Relaxed point defects in LaGaO3 (Pnma)

Each is one defect in a periodic cell, named by the atoms that it adds and removes. Nearby atoms may have rearranged, and its site needn't be the most stable one. Unless it was free, the lattice is the bulk crystal's, which may come from another functional.

One interstitial P atom (Ga16La16O48P, charge -2, atomic moments summing to 0.7 μB), relaxed in r2SCAN:
81
Lattice="-11.0029 0 0 -5.5014 7.7815 5.5228 -5.5014 7.7815 -5.5228" pbc="T T T"
O -9.587 7.995 -4.261
O -12.437 8.04 -4.229
O -15.153 8.063 -4.191
O -6.854 8.092 -4.072
O -13.66 5.85 -3.184
O -8.287 5.856 -3.176
La -11.061 5.751 -2.752
La -5.623 5.897 -2.798
Ga -13.818 7.779 -2.782
Ga -8.274 7.777 -2.773
La -16.478 9.751 -2.78
La -11.013 9.322 -2.737
Ga -13.885 11.698 -2.641
O -8.43 9.75 -2.438
O -13.953 9.668 -2.25
O -4.226 4.304 -1.667
O -6.894 4.284 -1.478
O -15.218 7.443 -1.481
O -9.716 7.45 -1.477
O -15.319 11.996 -1.46
O -9.696 4.144 -1.448
O -12.391 7.514 -1.417
O -12.457 4.177 -1.32
O -6.985 7.546 -1.323
O -17.987 11.934 -1.315
O -9.555 12.143 -1.299
O -12.679 12.001 -1.068
O -5.28 1.914 -0.576
O -11.067 1.943 -0.415
O -16.565 9.738 -0.376
O -11.042 9.747 -0.384
Ga -5.337 3.896 -0.214
La -8.356 1.871 -0.062
La -13.843 5.868 -0.073
Ga -11.015 11.716 -0.071
La -2.679 1.928 -0.009
Ga -11.039 3.888 0.022
La -8.27 5.778 -0.012
Ga -16.509 7.81 -0.021
Ga -10.998 7.762 -0.005
La -8.218 9.78 -0.03
Ga -16.552 11.684 -0.014
La -19.278 13.67 -0.047
La -13.909 13.679 -0.039
La -13.677 9.796 0.064
O -10.991 5.841 0.359
O -5.382 5.946 0.362
O -16.558 13.623 0.369
O -11.015 13.66 0.356
O -3.668 3.786 0.876
O -9.566 8.157 1.248
O -9.673 3.559 1.344
O -15.076 8.156 1.313
O -15.079 11.43 1.299
O -9.532 11.374 1.25
P -6.817 3.606 1.372
O -12.33 8.066 1.38
O -12.25 3.608 1.547
O -6.818 8.092 1.455
O -17.792 11.376 1.467
O -12.262 11.393 1.46
O -13.755 5.878 2.35
O -8.397 5.927 2.387
O -5.547 3.729 2.519
La -10.929 9.757 2.629
Ga -2.863 3.913 2.695
Ga -13.76 7.805 2.712
Ga -8.307 7.809 2.729
La -16.462 9.734 2.698
Ga -19.263 11.688 2.708
Ga -13.734 11.696 2.731
La -11.12 5.803 2.753
La -5.571 5.965 2.803
O -8.285 9.742 3.118
O -13.776 9.75 3.064
O -9.745 7.437 4.029
O -12.453 7.52 4.127
O -15.197 7.583 4.076
O -6.995 7.531 4.215
Ga -11.029 7.816 5.434
Ga -5.55 7.787 5.515

One interstitial P atom (Ga16La16O48P, atomic moments summing to 0.7 μB), loosely relaxed in r2SCAN:
81
Lattice="-11.0029 0 0 -5.5014 7.7815 5.5228 -5.5014 7.7815 -5.5228" pbc="T T T"
Ga -16.474 7.766 -5.51
O -15.02 8.026 -4.261
O -9.509 8.037 -4.289
O -6.749 8.006 -4.024
O -12.276 8.056 -4.023
O -13.7 5.821 -3.128
O -8.253 5.857 -3.114
La -11.176 5.839 -2.78
Ga -13.804 7.778 -2.757
Ga -8.256 7.786 -2.754
La -16.437 9.713 -2.815
La -10.866 9.669 -2.775
Ga -13.801 11.652 -2.759
Ga -8.296 3.884 -2.745
La -5.673 5.821 -2.749
O -13.98 9.701 -2.36
O -8.272 9.714 -2.375
O -4.3 4.021 -1.731
O -9.921 4.166 -1.578
O -9.81 11.915 -1.583
O -15.276 7.415 -1.455
O -9.823 7.531 -1.54
O -15.302 11.98 -1.523
O -12.519 7.552 -1.3
O -12.586 4.06 -1.238
O -7.231 4.155 -1.207
O -7.006 7.579 -1.248
O -18.057 11.965 -1.242
O -12.601 11.935 -1.145
O -5.606 1.825 -0.476
O -11.062 9.736 -0.351
O -16.579 9.804 -0.44
O -11.031 1.909 -0.343
Ga -5.194 3.543 -0.11
La -8.665 5.865 -0.089
La -2.544 1.816 -0.021
Ga -11.055 3.849 -0.009
La -13.699 5.832 -0.046
Ga -11.069 7.815 -0.021
Ga -16.423 7.983 0.037
La -8.124 9.696 0.007
La -13.634 9.822 0.003
Ga -16.529 11.687 -0.018
Ga -10.997 11.654 0.014
La -19.364 13.613 -0.042
La -13.948 13.622 0.008
Ga -16.54 15.52 -0.019
La -8.13 1.982 0.061
P -6.04 5.435 0.201
O -11.14 5.838 0.325
O -10.946 13.599 0.317
O -16.506 13.611 0.369
O -4.849 6.272 0.909
O -9.441 11.377 1.139
O -3.862 3.407 1.197
O -9.52 3.671 1.205
O -9.546 8.009 1.218
O -14.983 11.461 1.227
O -14.974 8.46 1.301
O -12.228 3.588 1.526
O -12.297 8.068 1.47
O -6.747 8.125 1.495
O -17.729 11.394 1.516
O -12.205 11.431 1.569
O -6.782 3.392 1.686
O -13.628 5.834 2.351
O -8.264 5.827 2.407
La -10.9 9.684 2.639
Ga -2.756 3.887 2.744
Ga -13.788 7.804 2.745
Ga -8.269 7.756 2.724
Ga -8.254 11.623 2.702
La -11.141 5.834 2.794
La -16.388 9.765 2.751
La -5.766 5.809 3.055
O -8.315 9.664 3.088
O -13.769 9.739 3.214
O -15.274 7.48 3.994
O -9.767 7.47 4.011
O -12.527 7.45 4.246
O -7.039 7.499 4.308

One interstitial P atom (Ga16La16O48P, charge +2, atomic moments summing to 0.8 μB), loosely relaxed in r2SCAN:
81
Lattice="-11.0029 0 0 -5.5014 7.7815 5.5228 -5.5014 7.7815 -5.5228" pbc="T T T"
O -14.941 8.068 -4.375
O -9.474 8.068 -4.314
O -6.689 8.038 -4.056
O -12.194 8.055 -3.988
O -8.174 5.844 -3.186
La -16.361 9.875 -3.192
O -13.786 5.893 -3.119
La -5.585 5.658 -2.877
Ga -8.237 7.79 -2.867
Ga -8.25 3.92 -2.756
Ga -13.736 7.833 -2.838
La -10.832 9.671 -2.794
Ga -19.199 11.647 -2.751
Ga -2.781 3.918 -2.733
La -11.131 5.914 -2.735
O -13.905 9.735 -2.437
O -8.185 9.701 -2.421
O -15.486 7.624 -1.736
O -9.753 4.251 -1.567
O -9.723 7.534 -1.538
O -15.248 12.014 -1.539
O -12.447 4.197 -1.359
O -4.203 4.264 -1.394
O -6.943 7.505 -1.369
O -9.6 11.762 -1.319
O -17.94 12.027 -1.304
O -6.982 4.24 -1.227
O -12.616 7.554 -1.227
O -12.539 11.843 -1.19
P -16.62 8.097 -0.772
O -16.666 9.657 -0.796
O -5.525 1.952 -0.361
O -11.019 2.017 -0.306
O -11.022 9.706 -0.339
Ga -10.998 3.987 -0.081
La -13.864 13.658 -0.069
La -8.075 1.971 0.026
La -2.676 1.964 0.011
La -13.821 5.793 0.042
La -8.391 5.836 0.002
Ga -11.008 7.793 0.01
La -13.581 9.781 -0.013
La -8.299 9.853 0.02
Ga -16.507 11.782 -0.039
La -19.324 13.653 -0.024
Ga -5.49 3.863 0.05
Ga -11.014 11.611 0.072
O -10.985 5.881 0.302
O -10.971 13.572 0.257
O -16.445 13.66 0.398
O -5.348 5.673 0.575
O -9.465 3.757 1.169
Ga -5.477 7.445 1.243
O -9.496 8.032 1.237
O -15.067 11.34 1.202
O -14.793 8.254 1.292
O -4.021 3.508 1.378
O -12.301 3.76 1.38
O -17.815 11.441 1.411
O -9.609 11.449 1.393
O -12.278 11.39 1.535
O -6.751 3.516 1.564
O -12.201 8.02 1.565
O -6.977 8.563 1.555
O -13.767 5.831 2.433
O -8.084 5.869 2.381
Ga -8.258 3.909 2.749
La -11.128 5.893 2.751
Ga -13.744 7.823 2.821
Ga -8.251 7.83 2.783
La -10.917 9.681 2.766
La -16.407 9.939 2.834
La -5.541 5.48 3.067
O -13.766 9.795 3.214
O -8.456 9.798 3.233
O -15.248 7.478 4.017
O -9.771 7.488 3.99
O -12.5 7.536 4.299
O -7.044 7.566 4.3
Ga -16.495 7.777 5.453
Ga -10.982 7.79 5.509

One interstitial P atom (Ga16La16O48P, charge +4, atomic moments summing to 0.8 μB), loosely relaxed in r2SCAN:
81
Lattice="-11.0029 0 0 -5.5014 7.7815 5.5228 -5.5014 7.7815 -5.5228" pbc="T T T"
O -14.917 7.993 -4.547
O -9.478 8.048 -4.317
O -6.619 7.927 -3.954
O -12.186 8.086 -3.992
O -8.201 5.845 -3.158
La -16.428 9.864 -3.166
O -13.764 5.907 -3.11
La -5.607 5.669 -2.937
Ga -13.719 7.823 -2.878
Ga -8.232 7.78 -2.865
Ga -8.259 3.916 -2.75
La -10.841 9.631 -2.767
Ga -19.198 11.649 -2.756
Ga -13.8 3.965 -2.719
La -11.064 5.961 -2.73
O -13.983 9.694 -2.489
O -8.135 9.687 -2.468
O -15.48 7.533 -1.692
O -9.705 4.243 -1.496
O -9.687 7.564 -1.521
O -15.205 11.978 -1.472
O -12.367 4.188 -1.435
O -17.878 11.948 -1.367
O -4.166 4.327 -1.311
O -12.554 7.596 -1.26
O -9.579 11.695 -1.302
O -6.936 4.249 -1.237
O -6.93 7.498 -1.224
O -12.504 11.757 -1.217
P -16.577 8.045 -0.749
O -16.571 9.578 -0.677
O -5.5 1.983 -0.36
O -11.045 1.998 -0.262
O -11.003 9.695 -0.279
La -13.586 9.832 -0.056
La -13.906 13.655 -0.064
La -8.08 1.998 0.011
La -2.747 1.979 0.012
Ga -10.994 4.005 -0.049
La -13.737 5.828 0.026
Ga -10.976 7.797 0.036
La -8.272 9.808 0.015
Ga -16.507 11.795 -0.03
La -19.265 13.569 0.013
Ga -5.494 3.917 0.058
La -8.352 5.827 0.067
Ga -10.994 11.591 0.086
O -10.908 13.592 0.108
O -10.999 5.896 0.31
O -16.499 13.681 0.362
O -5.487 5.86 0.681
O -14.6 8.037 0.984
O -9.524 3.776 1.229
O -9.404 8.012 1.225
O -15.113 11.365 1.245
O -12.364 3.761 1.327
O -17.9 11.461 1.321
O -4.112 3.593 1.446
O -9.645 11.493 1.442
O -6.789 3.552 1.544
Ga -16.249 7.51 1.492
O -12.304 11.442 1.507
O -12.116 8.003 1.638
O -6.806 8.413 1.613
O -13.767 5.837 2.492
O -8.082 5.859 2.478
Ga -8.296 3.884 2.751
La -11.12 5.882 2.767
Ga -13.714 7.836 2.762
Ga -8.252 7.823 2.815
La -10.903 9.697 2.773
La -16.517 10.106 2.894
La -5.558 5.307 3.05
O -13.829 9.77 3.145
O -8.393 9.822 3.187
O -15.657 7.624 3.373
O -9.852 7.534 3.959
O -12.657 7.575 4.362
O -7.184 7.643 4.43
Ga -5.549 7.779 5.42
Ga -11.025 7.818 5.495

One interstitial Cl atom (ClGa16La16O48, charge -1), loosely relaxed in r2SCAN:
81
Lattice="-11.0029 0 0 -5.5014 7.7815 5.5228 -5.5014 7.7815 -5.5228" pbc="T T T"
O -12.515 7.491 -4.454
O -7.035 8.007 -4.356
O -15.291 8.087 -4.002
O -9.776 8.069 -4.026
O -12.966 9.669 -3.368
O -8.364 5.891 -3.176
O -13.942 5.842 -3.024
La -10.973 5.951 -2.92
Ga -8.185 4.005 -2.772
La -5.423 5.871 -2.796
Ga -8.229 7.786 -2.828
La -10.798 9.771 -2.759
Ga -13.779 7.978 -2.729
La -16.679 9.747 -2.734
Ga -13.99 11.24 -2.561
O -8.181 9.755 -2.466
O -14.612 9.626 -1.762
O -4.239 3.819 -1.687
O -15.542 11.884 -1.67
O -9.905 11.89 -1.683
O -9.749 4.081 -1.591
O -6.715 7.535 -1.588
O -12.227 7.577 -1.583
O -12.502 4.13 -1.255
O -6.958 4.346 -1.257
O -15.015 7.346 -1.273
O -9.468 7.7 -1.285
O -18.146 11.928 -1.194
O -12.745 11.771 -1.113
O -11.069 1.995 -0.362
O -11.061 9.765 -0.292
O -5.78 2.038 -0.24
Ga -5.341 3.932 -0.165
La -13.769 13.709 -0.177
La -2.617 2 -0.138
La -13.674 5.871 -0.069
Ga -10.993 7.824 -0.063
O -16.819 9.728 -0.107
Ga -16.506 11.71 -0.058
Ga -11.014 11.713 -0.06
Ga -10.986 0.069 0.002
La -8.255 1.869 -0.038
Ga -10.949 3.916 -0.016
La -8.351 5.916 -0.002
Ga -16.454 7.762 -0.049
La -8.234 9.695 0.014
La -19.284 13.603 0.046
O -16.163 13.685 0.071
O -10.844 5.867 0.228
La -13.624 9.766 0.223
O -10.928 13.666 0.196
O -5.113 5.81 0.286
O -3.888 3.558 1.124
O -9.399 11.477 1.091
O -9.447 3.612 1.215
O -7.005 7.646 1.158
O -12.486 7.857 1.186
O -14.969 11.447 1.202
O -9.736 8.136 1.442
O -12.203 3.821 1.526
O -17.623 11.844 1.521
Cl -6.753 4.27 1.642
O -15.255 8.131 1.553
O -12.117 11.581 1.573
O -13.833 5.89 2.455
Ga -13.766 3.945 2.727
La -11.008 5.856 2.702
O -8.619 5.987 2.691
Ga -13.673 7.833 2.749
Ga -8.227 7.83 2.706
La -16.447 9.94 2.694
Ga -19.195 11.731 2.671
La -5.271 6.171 2.785
La -10.98 9.732 2.756
O -7.917 9.782 2.753
O -13.574 9.795 2.962
O -12.133 7.636 3.878
O -6.703 7.636 3.978
O -14.905 7.7 4.297
O -9.431 8.078 4.278
Ga -10.99 7.847 5.471

One interstitial Cl atom (ClGa16La16O48, charge +1), loosely relaxed in r2SCAN:
81
Lattice="-11.0029 0 0 -5.5014 7.7815 5.5228 -5.5014 7.7815 -5.5228" pbc="T T T"
Ga -10.974 7.821 -5.482
O -14.97 7.997 -4.287
O -9.517 8.081 -4.196
O -12.289 8.128 -4.025
O -6.79 8.068 -4.044
O -8.203 5.799 -3.183
O -13.605 5.848 -3.103
La -16.253 9.727 -3.131
La -10.988 9.728 -2.771
Ga -13.715 3.913 -2.735
La -5.566 5.747 -2.745
La -11.049 5.871 -2.66
Ga -8.212 7.67 -2.745
Ga -13.742 7.775 -2.725
Ga -13.743 11.678 -2.724
O -8.458 9.728 -2.544
O -13.819 9.726 -2.336
O -7.202 9.724 -1.79
O -9.725 4.175 -1.484
O -15.214 7.334 -1.469
O -15.214 12.118 -1.47
O -4.187 4.166 -1.439
O -9.651 7.484 -1.424
O -9.652 11.972 -1.425
O -12.45 4.138 -1.279
O -6.966 4.094 -1.267
O -6.935 7.198 -1.278
O -12.442 7.575 -1.256
O -12.442 11.879 -1.258
O -17.939 12.252 -1.276
O -5.48 1.946 -0.355
Cl -16.293 9.727 -0.391
O -10.981 1.946 -0.313
O -10.902 9.728 -0.317
La -8.098 1.945 -0.023
Ga -11.002 3.912 -0.012
Ga -5.472 3.852 0.041
La -13.804 5.822 -0.036
La -8.33 5.754 0.014
Ga -5.524 7.497 0.031
Ga -10.97 7.766 0.021
Ga -10.97 11.688 0.02
Ga -16.527 11.955 0.031
La -13.804 13.632 -0.039
La -19.335 13.702 0.016
Ga -11.003 15.542 -0.012
La -2.702 1.949 0.05
La -13.521 9.727 0.109
La -8.333 9.729 0.224
O -11.013 13.618 0.35
O -11.011 5.835 0.352
O -5.45 5.708 0.504
O -16.453 13.745 0.502
O -9.468 3.675 1.236
O -4.015 3.591 1.327
O -15.014 7.999 1.266
O -15.016 11.453 1.268
O -9.545 7.972 1.355
O -9.546 11.484 1.356
O -6.789 3.545 1.498
O -12.291 3.605 1.48
O -12.239 8.097 1.509
O -6.764 8.077 1.46
O -17.766 11.376 1.462
O -12.24 11.358 1.508
O -13.702 5.875 2.342
O -8.107 5.826 2.42
Ga -13.761 7.78 2.75
Ga -13.713 4.003 2.777
La -11.068 5.924 2.779
Ga -8.214 7.761 2.787
La -16.395 9.724 2.754
La -10.912 9.727 2.805
Ga -13.761 11.674 2.75
La -5.55 5.803 2.863
O -13.833 9.727 3.097
O -8.289 9.727 3.084
O -15.228 7.498 4.038
O -9.691 7.508 4.083
O -6.951 7.537 4.245
O -12.469 7.579 4.258

One interstitial Cl atom (ClGa16La16O48, charge +3), loosely relaxed in r2SCAN:
81
Lattice="-11.0029 0 0 -5.5014 7.7815 5.5228 -5.5014 7.7815 -5.5228" pbc="T T T"
O -9.553 8.103 -4.249
O -6.863 8.096 -4.165
O -15.181 7.925 -4.065
O -12.262 7.945 -4.005
O -8.226 5.852 -3.157
O -13.731 5.818 -3.11
Ga -13.742 3.89 -2.752
La -11.073 5.887 -2.76
La -5.494 5.902 -2.787
Ga -8.252 7.81 -2.84
La -10.926 9.679 -2.761
Ga -13.747 7.759 -2.685
La -16.506 9.667 -2.738
Ga -13.768 11.675 -2.669
O -13.772 9.717 -2.365
O -8.268 9.75 -2.414
O -4.207 4.189 -1.472
O -9.739 7.626 -1.52
O -6.82 7.644 -1.46
O -15.209 11.968 -1.463
O -15.137 7.473 -1.36
O -9.682 11.936 -1.432
O -12.416 11.976 -1.365
O -12.39 4.201 -1.346
O -9.563 4.236 -1.319
O -6.958 4.257 -1.288
O -12.447 7.465 -1.275
O -17.947 11.932 -1.297
O -5.556 1.941 -0.407
O -10.996 1.952 -0.401
O -16.469 9.745 -0.358
O -11.085 9.74 -0.381
La -8.23 1.298 -0.017
La -2.696 1.954 0.031
Ga -11.086 3.904 0.013
Cl -8.246 3.892 0.004
Ga -5.408 3.883 -0.017
La -13.802 5.834 -0.032
La -8.271 6.487 0.013
Ga -16.448 7.805 0.014
Ga -11.058 7.809 0.015
La -13.709 9.708 0.046
La -8.188 9.882 -0.008
Ga -16.474 11.682 0.009
Ga -11.027 11.668 -0.008
La -19.312 13.467 0.007
La -13.79 13.641 -0.044
O -10.942 5.846 0.406
O -5.501 5.834 0.4
O -16.417 13.61 0.382
O -11.031 13.606 0.357
O -9.538 3.529 1.291
O -6.942 3.552 1.311
O -4.111 3.584 1.349
O -9.56 8.139 1.282
O -9.553 11.418 1.298
O -15.099 8.073 1.386
O -6.873 8.1 1.355
O -17.818 11.413 1.432
O -15.082 11.374 1.363
O -12.289 3.598 1.469
O -12.314 8.073 1.476
O -12.292 11.383 1.465
O -8.232 5.83 2.346
O -13.74 5.824 2.366
Ga -13.747 7.758 2.736
La -16.476 9.72 2.72
La -10.931 9.73 2.723
Ga -13.736 11.674 2.674
Ga -2.754 3.897 2.752
La -11.067 5.838 2.801
La -5.522 5.849 2.802
Ga -8.254 7.808 2.784
O -13.768 9.735 3.175
O -8.259 9.742 3.156
O -9.686 7.493 4.047
O -6.902 7.495 4.135
O -12.441 7.428 4.239
O -15.127 7.466 4.167
Ga -10.944 7.759 5.507
Ga -5.553 7.764 5.506

One interstitial Cl atom (ClGa16La16O48, atomic moments summing to 0.9 μB), loosely relaxed in r2SCAN:
81
Lattice="-11.0029 0 0 -5.5014 7.7815 5.5228 -5.5014 7.7815 -5.5228" pbc="T T T"
O -14.956 7.988 -4.302
O -9.487 8.01 -4.27
O -12.289 8.106 -4.029
O -6.781 8.091 -4.034
O -13.597 5.837 -3.109
O -8.173 5.846 -3.146
La -16.207 9.727 -3.101
Ga -13.714 3.902 -2.753
Ga -8.255 3.919 -2.772
La -11.028 9.727 -2.777
La -5.605 5.773 -2.735
La -11.055 5.865 -2.679
Ga -13.743 7.759 -2.718
Ga -8.215 7.794 -2.713
Ga -19.212 11.655 -2.708
Ga -13.743 11.695 -2.719
O -8.747 9.721 -2.491
O -13.788 9.726 -2.327
O -6.939 9.745 -1.704
O -9.745 4.166 -1.499
O -4.227 4.159 -1.491
O -15.234 7.331 -1.493
O -15.231 12.122 -1.493
O -9.69 7.43 -1.429
O -9.684 12.017 -1.428
O -12.47 4.133 -1.269
O -6.995 4.088 -1.252
O -6.97 7.226 -1.237
O -12.463 7.565 -1.235
O -12.458 11.889 -1.238
O -17.968 12.245 -1.24
O -5.499 1.946 -0.357
O -10.97 1.946 -0.321
Cl -16.138 9.727 -0.311
O -10.928 9.726 -0.302
Ga -5.48 0.034 0.024
La -8.108 1.946 -0.043
Ga -11.012 3.904 -0.011
Ga -5.48 3.857 0.024
La -13.834 5.79 -0.003
La -8.35 5.755 0.013
Ga -5.532 7.512 0.023
Ga -10.967 7.747 0.021
Ga -10.965 11.705 0.022
Ga -16.535 11.943 0.022
La -19.354 13.7 0.013
La -13.834 13.662 -0.006
La -2.707 1.946 0.08
La -13.452 9.725 0.141
La -8.331 9.725 0.076
O -11.028 5.819 0.368
O -11.026 13.632 0.368
O -5.475 5.718 0.476
O -16.473 13.736 0.475
O -9.455 3.684 1.222
O -14.968 7.924 1.247
O -3.988 3.661 1.259
O -9.506 7.975 1.31
O -14.97 11.529 1.251
O -9.507 11.475 1.312
O -12.285 3.581 1.487
O -6.789 3.565 1.493
O -12.205 8.082 1.537
O -6.728 8.09 1.48
O -17.733 11.364 1.478
O -12.206 11.373 1.536
O -13.677 5.828 2.378
O -8.093 5.837 2.414
La -5.55 5.806 2.846
La -11.107 5.903 2.786
Ga -13.756 7.753 2.751
Ga -8.212 7.771 2.77
La -16.397 9.727 2.75
La -10.847 9.727 2.786
O -13.844 9.726 3.066
O -8.291 9.726 3.12
O -15.248 7.508 4.023
O -9.73 7.515 4.03
O -6.971 7.54 4.257
O -12.499 7.588 4.274
Ga -5.511 7.768 5.512

One interstitial Cl atom (ClGa16La16O48, charge +2, atomic moments summing to 0.9 μB), loosely relaxed in r2SCAN:
81
Lattice="-11.0029 0 0 -5.5014 7.7815 5.5228 -5.5014 7.7815 -5.5228" pbc="T T T"
Ga -10.979 7.82 -5.485
O -14.975 7.988 -4.282
O -9.515 8.078 -4.188
O -12.29 8.125 -4.025
O -6.793 8.07 -4.038
O -8.164 5.772 -3.186
O -13.609 5.848 -3.099
La -16.234 9.727 -3.144
La -5.545 5.754 -2.75
Ga -8.236 7.603 -2.787
La -11.023 9.727 -2.756
Ga -13.719 3.92 -2.721
La -11.068 5.859 -2.662
Ga -13.741 7.774 -2.726
Ga -13.741 11.681 -2.727
O -8.451 9.73 -2.561
O -13.822 9.726 -2.35
O -7.287 9.711 -1.821
O -9.724 4.175 -1.487
O -15.215 7.335 -1.465
O -15.215 12.118 -1.467
O -4.185 4.173 -1.427
O -9.653 7.48 -1.447
O -9.654 11.976 -1.446
O -12.455 4.132 -1.267
O -6.963 4.109 -1.268
O -6.951 7.337 -1.279
O -12.44 7.585 -1.259
O -12.44 11.871 -1.261
O -17.956 12.117 -1.279
Cl -16.304 9.728 -0.406
O -10.977 1.946 -0.3
O -5.483 1.946 -0.347
O -10.887 9.728 -0.311
La -13.794 5.841 -0.053
La -13.796 13.613 -0.056
La -8.096 1.947 -0.016
La -2.698 1.944 0.032
Ga -10.999 3.918 -0.012
Ga -5.477 3.853 0.038
La -8.326 5.765 0.017
Ga -10.965 7.77 0.017
Ga -10.966 11.685 0.017
Ga -16.51 11.943 0.049
La -19.329 13.689 0.016
Ga -11 15.536 -0.013
Ga -5.504 7.512 0.052
La -13.517 9.726 0.105
O -11.006 5.84 0.348
La -8.321 9.73 0.315
O -11.009 13.614 0.347
O -5.493 5.715 0.483
O -16.493 13.738 0.484
O -9.473 3.685 1.241
O -4.013 3.595 1.338
O -15.004 7.996 1.266
O -15.008 11.457 1.269
O -9.535 7.956 1.351
O -9.538 11.5 1.355
O -6.789 3.547 1.498
O -12.293 3.602 1.487
O -12.233 8.102 1.505
O -6.751 8.073 1.485
O -17.754 11.382 1.487
O -12.235 11.352 1.503
O -13.665 5.902 2.339
O -8.108 5.826 2.424
Ga -13.735 4.069 2.74
La -11.05 5.918 2.773
Ga -13.751 7.79 2.756
Ga -8.217 7.754 2.801
La -16.383 9.724 2.767
La -10.924 9.727 2.812
Ga -13.751 11.664 2.756
La -5.566 5.813 2.861
O -13.819 9.727 3.1
O -8.301 9.727 3.068
O -15.226 7.498 4.036
O -9.688 7.501 4.094
O -6.956 7.543 4.257
O -12.467 7.566 4.258

One interstitial Ag atom (AgGa16La16O48, charge +1), loosely relaxed in r2SCAN:
81
Lattice="-11.0029 0 0 -5.5014 7.7815 5.5228 -5.5014 7.7815 -5.5228" pbc="T T T"
O -9.551 8.127 -4.276
O -15.164 7.916 -4.081
O -6.85 8.089 -4.142
O -12.302 7.959 -4.034
O -8.267 5.876 -3.157
O -13.732 5.808 -3.107
La -5.505 5.876 -2.755
Ga -8.259 7.818 -2.843
La -16.48 9.694 -2.759
La -10.912 9.702 -2.805
Ga -13.739 3.883 -2.74
La -11.082 5.844 -2.722
Ga -13.739 7.757 -2.688
Ga -13.751 11.655 -2.681
O -13.749 9.702 -2.354
O -8.261 9.752 -2.412
O -9.834 4.108 -1.625
O -4.195 4.146 -1.473
O -6.803 4.275 -1.496
O -9.718 7.62 -1.507
O -9.736 11.932 -1.489
O -15.236 11.982 -1.466
O -15.146 7.477 -1.38
O -6.85 7.639 -1.432
O -12.445 7.437 -1.271
O -17.988 11.925 -1.268
O -12.478 4.16 -1.247
O -12.541 12.006 -1.207
O -10.989 1.908 -0.391
O -5.676 1.959 -0.353
O -16.508 9.747 -0.355
O -11.09 9.739 -0.407
La -8.289 1.29 -0.054
La -2.631 1.987 0.015
Ga -10.99 3.891 -0.004
Ga -5.442 3.893 0.006
La -13.826 5.792 -0.034
La -8.287 6.469 0.002
Ga -16.446 7.814 0.008
Ga -11.05 7.822 0.003
La -13.677 9.733 0.045
La -8.172 9.862 -0.006
Ga -16.469 11.686 0.003
Ga -11.045 11.662 -0.007
La -19.328 13.471 0.009
La -13.852 13.632 -0.025
Ga -16.478 15.547 -0.009
Ga -11.07 15.51 -0.011
Ag -8.135 3.87 0.066
O -10.863 5.848 0.36
O -5.484 5.85 0.37
O -16.432 13.618 0.395
O -10.989 13.594 0.367
O -3.971 3.598 1.225
O -9.547 8.157 1.258
O -15.001 11.372 1.254
O -9.522 11.415 1.266
O -15.087 8.085 1.37
O -6.868 8.072 1.362
O -9.664 3.498 1.46
O -12.269 3.625 1.472
O -12.281 8.056 1.484
O -17.777 11.419 1.473
O -12.288 11.354 1.464
O -6.582 3.729 1.731
O -13.734 5.822 2.364
O -8.283 5.858 2.354
Ga -13.752 3.894 2.732
Ga -13.742 7.732 2.718
La -16.411 9.769 2.72
Ga -13.751 11.698 2.717
La -11.041 5.8 2.762
La -5.604 5.806 2.786
Ga -8.269 7.819 2.783
La -10.968 9.775 2.758
O -13.762 9.698 3.144
O -8.248 9.734 3.136
O -9.742 7.534 4.025
O -12.469 7.412 4.247
O -15.14 7.464 4.156
O -6.939 7.472 4.158

One interstitial Ag atom (AgGa16La16O48, charge +3), loosely relaxed in r2SCAN:
81
Lattice="-11.0029 0 0 -5.5014 7.7815 5.5228 -5.5014 7.7815 -5.5228" pbc="T T T"
O -9.544 8.097 -4.254
O -15.159 7.904 -4.087
O -6.849 8.089 -4.146
O -12.262 7.944 -4.003
O -13.723 5.812 -3.105
O -8.22 5.852 -3.148
Ga -13.743 3.883 -2.752
La -5.505 5.896 -2.776
Ga -8.254 7.809 -2.838
La -10.917 9.684 -2.781
La -11.082 5.881 -2.747
Ga -13.746 7.756 -2.687
La -16.492 9.666 -2.747
Ga -13.773 11.67 -2.659
O -13.78 9.713 -2.373
O -8.273 9.752 -2.419
O -4.19 4.182 -1.464
O -9.739 7.623 -1.521
O -9.626 4.189 -1.383
O -6.874 4.207 -1.372
O -15.15 7.473 -1.379
O -6.843 7.659 -1.436
O -9.689 11.934 -1.443
O -15.2 11.99 -1.439
O -12.402 4.185 -1.336
O -12.456 7.467 -1.271
O -17.952 11.928 -1.293
O -12.43 11.989 -1.35
O -10.98 1.937 -0.389
O -5.574 1.928 -0.38
O -16.474 9.748 -0.361
O -11.094 9.74 -0.405
La -8.222 1.241 -0.031
La -2.684 1.955 0.033
Ga -11.09 3.903 0.018
Ag -8.245 3.895 0.003
Ga -5.403 3.881 -0.019
La -13.81 5.827 -0.036
La -8.285 6.536 0.03
Ga -16.443 7.814 0.011
Ga -11.064 7.821 0.012
La -13.715 9.712 0.038
La -8.181 9.893 -0.014
Ga -16.47 11.684 0.012
Ga -11.032 11.662 -0.013
La -19.321 13.455 0.014
La -13.791 13.635 -0.036
Ga -16.442 15.528 -0.012
Ga -11.059 15.53 -0.013
O -5.513 5.845 0.387
O -10.927 5.857 0.38
O -16.411 13.608 0.401
O -11.027 13.597 0.361
O -4.088 3.596 1.331
O -9.551 8.156 1.269
O -9.55 11.418 1.291
O -9.62 3.574 1.371
O -6.865 3.601 1.39
O -15.093 8.069 1.378
O -6.869 8.099 1.362
O -17.814 11.411 1.438
O -15.076 11.361 1.354
O -12.303 11.356 1.44
O -12.303 3.598 1.463
O -12.304 8.08 1.481
O -8.23 5.848 2.342
O -13.737 5.823 2.358
Ga -13.756 3.9 2.75
Ga -13.743 7.741 2.724
La -16.455 9.73 2.725
La -10.941 9.741 2.739
Ga -13.729 11.675 2.66
La -11.058 5.824 2.783
La -5.548 5.832 2.794
Ga -8.258 7.822 2.797
O -13.774 9.717 3.181
O -8.259 9.741 3.162
O -9.699 7.489 4.041
O -6.908 7.493 4.144
O -15.132 7.462 4.158
O -12.451 7.41 4.25
